Relaxed structures from a DFT study of CH2CHCCH adsorbed on Ru(10-15)

They can include metastable forms and reference structures, such as a clean host or a free molecule. Learned potentials proposed many of the starting structures, and made any amorphous part.

A slab (C4H4Ru80), relaxed in rev-vdW-DF2 with the first 40 atoms held:
88
Lattice="12.5651 0 0 -1.1695 10.7792 0 0 0 22.5" pbc="T T F"
Ru 6.883 0.747 6
Ru 6.591 3.442 6
Ru 6.299 6.136 6
Ru 6.006 8.831 6
Ru 0.308 0.034 6.134
Ru 0.016 2.728 6.134
Ru -0.276 5.423 6.134
Ru -0.569 8.118 6.134
Ru 4.544 1.856 6.804
Ru 4.252 4.551 6.804
Ru 3.96 7.246 6.804
Ru 3.667 9.941 6.804
Ru 10.535 1.143 6.937
Ru 10.242 3.838 6.937
Ru 9.95 6.533 6.937
Ru 9.657 9.227 6.937
Ru 2.498 0.271 7.607
Ru 2.205 2.966 7.607
Ru 1.913 5.661 7.607
Ru 1.621 8.355 7.607
Ru 8.196 2.252 7.741
Ru 7.903 4.947 7.741
Ru 7.611 7.642 7.741
Ru 7.318 10.337 7.741
Ru 0.159 1.381 8.411
Ru -0.134 4.075 8.411
Ru -0.426 6.77 8.411
Ru -0.718 9.465 8.411
Ru 6.149 0.667 8.544
Ru 5.857 3.362 8.544
Ru 5.564 6.057 8.544
Ru 5.272 8.752 8.544
Ru 10.385 2.49 9.214
Ru 10.092 5.185 9.214
Ru 9.8 7.88 9.214
Ru 9.508 10.574 9.214
Ru 3.81 1.777 9.348
Ru 3.518 4.471 9.348
Ru 3.225 7.166 9.348
Ru 2.933 9.861 9.348
Ru 8.347 0.913 10.013
Ru 8.061 3.6 10.022
Ru 7.763 6.302 10.014
Ru 7.466 8.988 10.007
Ru 1.767 0.186 10.109
Ru 1.47 2.886 10.119
Ru 1.178 5.581 10.122
Ru 0.885 8.277 10.117
Ru 6 2.019 10.803
Ru 5.709 4.709 10.802
Ru 5.412 7.408 10.8
Ru 5.12 10.1 10.801
Ru 11.68 3.998 10.945
Ru 11.087 9.382 10.946
Ru 11.973 1.287 10.954
Ru 11.383 6.687 10.952
Ru 3.933 0.419 11.636
Ru 3.624 3.126 11.645
Ru 3.336 5.816 11.647
Ru 3.051 8.511 11.632
Ru 9.037 7.816 11.742
Ru 8.747 10.488 11.708
Ru 9.61 2.403 11.808
Ru 9.295 5.122 11.8
Ru 1.62 1.512 12.327
Ru 1.284 4.23 12.343
Ru 1.017 6.947 12.332
Ru 0.696 9.619 12.335
Ru 7.521 0.808 12.478
Ru 7.236 3.52 12.491
Ru 6.935 6.231 12.477
Ru 6.665 8.905 12.473
Ru 11.984 2.645 13.119
Ru 11.534 5.343 13.097
Ru 11.33 8.052 13.089
Ru 11.04 10.754 13.142
Ru 5.294 1.937 13.23
Ru 5.002 4.641 13.233
Ru 4.716 7.334 13.235
Ru 4.433 10.023 13.236
C 9.944 3.102 13.759
C 9.671 4.517 13.775
H 10.132 0.317 14.34
C 10.952 0.958 14.73
H 9.246 5 14.67
C 10.63 2.371 14.787
H 11.427 0.568 15.641
H 10.922 2.925 15.69

A slab (C4H4Ru80), relaxed in rev-vdW-DF2 with the first 40 atoms held:
88
Lattice="12.5651 0 0 -1.1695 10.7792 0 0 0 22.5" pbc="T T F"
Ru 6.883 0.747 6
Ru 6.591 3.442 6
Ru 6.299 6.136 6
Ru 6.006 8.831 6
Ru 0.308 0.034 6.134
Ru 0.016 2.728 6.134
Ru -0.276 5.423 6.134
Ru -0.569 8.118 6.134
Ru 4.544 1.856 6.804
Ru 4.252 4.551 6.804
Ru 3.96 7.246 6.804
Ru 3.667 9.941 6.804
Ru 10.535 1.143 6.937
Ru 10.242 3.838 6.937
Ru 9.95 6.533 6.937
Ru 9.657 9.227 6.937
Ru 2.498 0.271 7.607
Ru 2.205 2.966 7.607
Ru 1.913 5.661 7.607
Ru 1.621 8.355 7.607
Ru 8.196 2.252 7.741
Ru 7.903 4.947 7.741
Ru 7.611 7.642 7.741
Ru 7.318 10.337 7.741
Ru 0.159 1.381 8.411
Ru -0.134 4.075 8.411
Ru -0.426 6.77 8.411
Ru -0.718 9.465 8.411
Ru 6.149 0.667 8.544
Ru 5.857 3.362 8.544
Ru 5.564 6.057 8.544
Ru 5.272 8.752 8.544
Ru 10.385 2.49 9.214
Ru 10.092 5.185 9.214
Ru 9.8 7.88 9.214
Ru 9.508 10.574 9.214
Ru 3.81 1.777 9.348
Ru 3.518 4.471 9.348
Ru 3.225 7.166 9.348
Ru 2.933 9.861 9.348
Ru 8.345 0.907 10.006
Ru 8.056 3.596 10.013
Ru 7.768 6.297 10.022
Ru 7.471 8.984 10.014
Ru 1.765 0.196 10.109
Ru 1.471 2.883 10.118
Ru 1.178 5.58 10.121
Ru 0.886 8.275 10.12
Ru 5.998 2.013 10.801
Ru 5.708 4.711 10.804
Ru 5.416 7.404 10.803
Ru 5.12 10.096 10.799
Ru 11.965 1.298 10.947
Ru 11.387 6.682 10.944
Ru 11.674 3.995 10.952
Ru 11.095 9.396 10.953
Ru 3.934 0.431 11.63
Ru 3.632 3.121 11.637
Ru 3.334 5.814 11.645
Ru 3.043 8.507 11.648
Ru 9.625 2.39 11.741
Ru 8.747 10.496 11.708
Ru 9.3 5.077 11.803
Ru 9.025 7.798 11.805
Ru 1.576 1.534 12.336
Ru 1.313 4.21 12.333
Ru 0.992 6.921 12.344
Ru 0.738 9.649 12.326
Ru 7.542 0.819 12.473
Ru 7.231 3.488 12.477
Ru 6.945 6.202 12.491
Ru 6.643 8.913 12.477
Ru 11.916 2.652 13.089
Ru 11.536 5.339 13.098
Ru 11.396 8.072 13.115
Ru 11.041 10.723 13.143
Ru 5.304 1.934 13.234
Ru 5.003 4.625 13.234
Ru 4.71 7.331 13.234
Ru 4.43 10.024 13.233
C 9.54 5.756 13.778
C 9.5 7.197 13.758
H 9.047 9.951 14.336
H 9.228 5.196 14.673
C 9.995 9.519 14.723
C 10.008 8.068 14.78
H 10.364 10.007 15.636
H 10.42 7.598 15.685

A slab (C4H4Ru80), relaxed in rev-vdW-DF2 with the first 40 atoms held:
88
Lattice="12.5651 0 0 -1.1695 10.7792 0 0 0 22.5" pbc="T T F"
Ru 6.883 0.747 6
Ru 6.591 3.442 6
Ru 6.299 6.136 6
Ru 6.006 8.831 6
Ru 0.308 0.034 6.134
Ru 0.016 2.728 6.134
Ru -0.276 5.423 6.134
Ru -0.569 8.118 6.134
Ru 4.544 1.856 6.804
Ru 4.252 4.551 6.804
Ru 3.96 7.246 6.804
Ru 3.667 9.941 6.804
Ru 10.535 1.143 6.937
Ru 10.242 3.838 6.937
Ru 9.95 6.533 6.937
Ru 9.657 9.227 6.937
Ru 2.498 0.271 7.607
Ru 2.205 2.966 7.607
Ru 1.913 5.661 7.607
Ru 1.621 8.355 7.607
Ru 8.196 2.252 7.741
Ru 7.903 4.947 7.741
Ru 7.611 7.642 7.741
Ru 7.318 10.337 7.741
Ru 0.159 1.381 8.411
Ru -0.134 4.075 8.411
Ru -0.426 6.77 8.411
Ru -0.718 9.465 8.411
Ru 6.149 0.667 8.544
Ru 5.857 3.362 8.544
Ru 5.564 6.057 8.544
Ru 5.272 8.752 8.544
Ru 10.385 2.49 9.214
Ru 10.092 5.185 9.214
Ru 9.8 7.88 9.214
Ru 9.508 10.574 9.214
Ru 3.81 1.777 9.348
Ru 3.518 4.471 9.348
Ru 3.225 7.166 9.348
Ru 2.933 9.861 9.348
Ru 8.336 0.91 9.985
Ru 8.048 3.601 10.006
Ru 7.765 6.299 10.009
Ru 7.471 8.999 10.017
Ru 1.767 0.19 10.115
Ru 1.474 2.888 10.121
Ru 1.184 5.581 10.109
Ru 0.895 8.271 10.116
Ru 5.995 2.014 10.805
Ru 5.707 4.718 10.795
Ru 5.418 7.4 10.796
Ru 5.12 10.099 10.806
Ru 11.983 1.286 10.943
Ru 11.38 6.677 10.945
Ru 11.102 9.4 10.948
Ru 11.679 3.981 10.952
Ru 3.923 0.425 11.637
Ru 3.632 3.114 11.648
Ru 3.347 5.818 11.637
Ru 3.059 8.508 11.642
Ru 9.334 5.098 11.743
Ru 9.044 7.808 11.737
Ru 9.625 2.458 11.755
Ru 8.761 10.465 11.765
Ru 1.601 1.552 12.318
Ru 1.317 4.258 12.324
Ru 0.984 6.917 12.323
Ru 0.754 9.582 12.318
Ru 7.524 0.815 12.531
Ru 7.223 3.549 12.472
Ru 6.971 6.212 12.473
Ru 6.651 8.873 12.478
Ru 11.905 2.634 13.124
Ru 11.614 5.345 13.096
Ru 11.331 8.025 13.084
Ru 5.286 1.953 13.236
Ru 5.013 4.636 13.231
Ru 4.729 7.33 13.235
Ru 4.417 10.011 13.237
Ru 11.07 10.703 13.165
C 9.48 1.106 13.337
H 8.567 0.995 14.093
C 10.725 1.185 14.051
C 11.19 0.264 15.047
C 0.008 0.214 15.368
H 0.605 1.126 15.429
H 9.346 10.247 15.388
H -0.797 10.158 15.969

A slab (C4H4Ru80), relaxed in rev-vdW-DF2 with the first 40 atoms held:
88
Lattice="12.5651 0 0 -1.1695 10.7792 0 0 0 22.5" pbc="T T F"
Ru 6.883 0.747 6
Ru 6.591 3.442 6
Ru 6.299 6.136 6
Ru 6.006 8.831 6
Ru 0.308 0.034 6.134
Ru 0.016 2.728 6.134
Ru -0.276 5.423 6.134
Ru -0.569 8.118 6.134
Ru 4.544 1.856 6.804
Ru 4.252 4.551 6.804
Ru 3.96 7.246 6.804
Ru 3.667 9.941 6.804
Ru 10.535 1.143 6.937
Ru 10.242 3.838 6.937
Ru 9.95 6.533 6.937
Ru 9.657 9.227 6.937
Ru 2.498 0.271 7.607
Ru 2.205 2.966 7.607
Ru 1.913 5.661 7.607
Ru 1.621 8.355 7.607
Ru 8.196 2.252 7.741
Ru 7.903 4.947 7.741
Ru 7.611 7.642 7.741
Ru 7.318 10.337 7.741
Ru 0.159 1.381 8.411
Ru -0.134 4.075 8.411
Ru -0.426 6.77 8.411
Ru -0.718 9.465 8.411
Ru 6.149 0.667 8.544
Ru 5.857 3.362 8.544
Ru 5.564 6.057 8.544
Ru 5.272 8.752 8.544
Ru 10.385 2.49 9.214
Ru 10.092 5.185 9.214
Ru 9.8 7.88 9.214
Ru 9.508 10.574 9.214
Ru 3.81 1.777 9.348
Ru 3.518 4.471 9.348
Ru 3.225 7.166 9.348
Ru 2.933 9.861 9.348
Ru 8.341 0.914 10.005
Ru 8.046 3.599 10.004
Ru 7.752 6.29 10.005
Ru 7.462 8.982 10.005
Ru 1.767 0.192 10.126
Ru 1.472 2.88 10.125
Ru 1.187 5.585 10.117
Ru 0.889 8.274 10.118
Ru 5.997 2.02 10.8
Ru 5.712 4.709 10.802
Ru 5.411 7.393 10.794
Ru 5.128 10.1 10.788
Ru 11.963 1.293 10.937
Ru 11.679 4.001 10.931
Ru 11.386 6.694 10.938
Ru 11.087 9.392 10.96
Ru 3.349 5.812 11.649
Ru 3.924 0.419 11.662
Ru 9.637 2.441 11.727
Ru 3.631 3.122 11.651
Ru 9.329 5.103 11.733
Ru 9.062 7.768 11.696
Ru 3.048 8.518 11.651
Ru 8.729 10.499 11.746
Ru 1.55 1.523 12.345
Ru 1.282 4.23 12.325
Ru 0.973 6.935 12.335
Ru 0.725 9.6 12.327
Ru 7.602 0.871 12.541
Ru 7.258 3.503 12.473
Ru 6.962 6.217 12.472
Ru 6.732 8.853 12.552
Ru 11.88 2.679 13.08
Ru 11.585 5.352 13.084
Ru 11.315 8.054 13.13
Ru 5.283 1.956 13.234
Ru 5.031 4.633 13.233
Ru 4.706 7.308 13.231
Ru 4.462 10.029 13.239
Ru 10.942 10.725 13.152
C 7.924 10.311 13.714
C 6.577 10.267 14.163
H 9.674 8.341 14.534
C 9.188 10.459 14.465
C 10.106 9.361 14.721
H 10.361 0.513 15.182
H 6.353 10.248 15.239
H 10.677 9.416 15.654

A slab (C4H4Ru80), relaxed in rev-vdW-DF2 with the first 40 atoms held:
88
Lattice="12.5651 0 0 -1.1695 10.7792 0 0 0 22.5" pbc="T T F"
Ru 6.883 0.747 6
Ru 6.591 3.442 6
Ru 6.299 6.136 6
Ru 6.006 8.831 6
Ru 0.308 0.034 6.134
Ru 0.016 2.728 6.134
Ru -0.276 5.423 6.134
Ru -0.569 8.118 6.134
Ru 4.544 1.856 6.804
Ru 4.252 4.551 6.804
Ru 3.96 7.246 6.804
Ru 3.667 9.941 6.804
Ru 10.535 1.143 6.937
Ru 10.242 3.838 6.937
Ru 9.95 6.533 6.937
Ru 9.657 9.227 6.937
Ru 2.498 0.271 7.607
Ru 2.205 2.966 7.607
Ru 1.913 5.661 7.607
Ru 1.621 8.355 7.607
Ru 8.196 2.252 7.741
Ru 7.903 4.947 7.741
Ru 7.611 7.642 7.741
Ru 7.318 10.337 7.741
Ru 0.159 1.381 8.411
Ru -0.134 4.075 8.411
Ru -0.426 6.77 8.411
Ru -0.718 9.465 8.411
Ru 6.149 0.667 8.544
Ru 5.857 3.362 8.544
Ru 5.564 6.057 8.544
Ru 5.272 8.752 8.544
Ru 10.385 2.49 9.214
Ru 10.092 5.185 9.214
Ru 9.8 7.88 9.214
Ru 9.508 10.574 9.214
Ru 3.81 1.777 9.348
Ru 3.518 4.471 9.348
Ru 3.225 7.166 9.348
Ru 2.933 9.861 9.348
Ru 8.332 0.899 10.003
Ru 8.06 3.595 10.023
Ru 7.758 6.296 10.008
Ru 7.47 8.997 10.025
Ru 1.771 0.186 10.109
Ru 1.472 2.892 10.111
Ru 1.184 5.579 10.117
Ru 0.893 8.273 10.111
Ru 5.981 2.029 10.79
Ru 5.714 4.72 10.792
Ru 5.407 7.401 10.78
Ru 5.131 10.101 10.8
Ru 11.667 3.978 10.932
Ru 11.383 6.686 10.931
Ru 11.094 9.382 10.944
Ru 11.992 1.294 10.954
Ru 3.928 0.429 11.627
Ru 3.632 3.126 11.648
Ru 3.343 5.829 11.648
Ru 3.059 8.501 11.633
Ru 9.328 5.102 11.736
Ru 9.058 7.771 11.735
Ru 9.632 2.423 11.757
Ru 8.802 10.456 11.793
Ru 1.647 1.535 12.314
Ru 1.274 4.221 12.333
Ru 0.985 6.915 12.32
Ru 0.714 9.62 12.321
Ru 7.231 3.551 12.472
Ru 6.967 6.231 12.467
Ru 6.696 8.951 12.537
Ru 7.454 0.855 12.598
Ru 11.927 2.605 13.136
Ru 11.586 5.359 13.079
Ru 11.313 8.026 13.085
Ru 11.144 10.73 13.124
Ru 5.279 1.96 13.237
Ru 5.011 4.656 13.227
Ru 4.738 7.344 13.223
Ru 4.368 10.019 13.237
C 9.349 0.99 13.457
C 7.748 10.417 13.702
C 10.178 1.836 14.332
H 7.925 10.001 14.706
C 11.429 1.311 14.828
H 9.674 2.658 14.849
H 11.491 0.174 14.936
H 11.888 1.771 15.71
